Relaxed surfaces of CaSrMgP2 (Cmc21)

Miller indices refer to the conventional cell with roughly a = 4.3 Å, b = 16.4 Å, c = 7.2 Å. A slab's termination, or an adsorbate's site, needn't be the most stable one. Unless it was free, the lattice is the bulk crystal's, which may come from another functional.

A (021) slab (6 Ca, 6 Mg, 12 P and 6 Sr atoms), relaxed in r2SCAN with the first 10 atoms held:
30
Lattice="4.2291 0 0 -2.1146 10.9401 0 0 0 30.0819" pbc="T T F"
Sr 0 4.121 13.168
P 2.115 1.886 13.254
Ca 0 7.729 13.362
P 2.115 5.887 14.683
Ca 0 0.515 15.058
Mg 2.115 3.261 15.538
P 0 9.469 15.647
Mg 2.115 8.133 16.12
P 0 2.752 16.86
Sr 0 5.74 16.914
Sr 2.115 9.415 7.584
P 0 7.476 7.886
Ca 0 2.251 8.217
P 2.115 0.618 9.035
Ca 2.115 6.149 9.345
Mg 0 8.709 10.066
P 0 4.113 10.162
Mg 2.115 2.846 10.737
P 2.115 8.377 11.391
Sr 0 0.379 11.471
P 2.115 7.192 18.654
Sr 0 9.358 18.717
Ca 2.115 2.093 18.758
P 0 0.349 20.15
Ca 0 5.926 20.652
P 2.115 3.86 21.086
Mg 2.115 8.53 21.075
Mg 0 2.688 21.157
Sr 2.115 0.123 22.236
P 0 8.24 22.187

A (011) slab (6 Ca, 6 Mg, 12 P and 6 Sr atoms), relaxed in r2SCAN with the first 10 atoms held:
30
Lattice="4.2291 0 0 0 17.4399 0 0 0 25.0391" pbc="T T F"
Ca 2.115 13.328 11.13
Mg 0 8.403 11.796
P 0 11.165 11.807
P 2.115 0.763 12.626
P 2.115 7.505 12.891
Sr 0 2.911 13.245
P 2.115 14.264 13.845
Sr 2.115 10.326 13.88
Mg 0 12.847 13.876
Ca 0 16.335 13.909
Ca 0 2.4 7.916
P 2.115 0.752 8.451
Mg 2.115 15.561 8.515
P 0 7.877 9.348
P 0 14.529 9.444
Sr 2.115 9.879 9.588
Ca 2.115 6.121 10.175
P 0 3.823 10.345
Mg 2.115 2.459 10.492
Sr 0 17.324 10.505
Ca 0 6.387 14.461
Mg 2.115 1.074 15.277
P 2.115 4.155 15.405
P 0 11.382 16.229
P 0 0.378 16.337
Sr 2.115 13.463 16.609
Mg 2.115 6.152 16.994
Sr 0 3.133 17.174
P 0 7.41 17.304
Ca 2.115 9.448 17.25
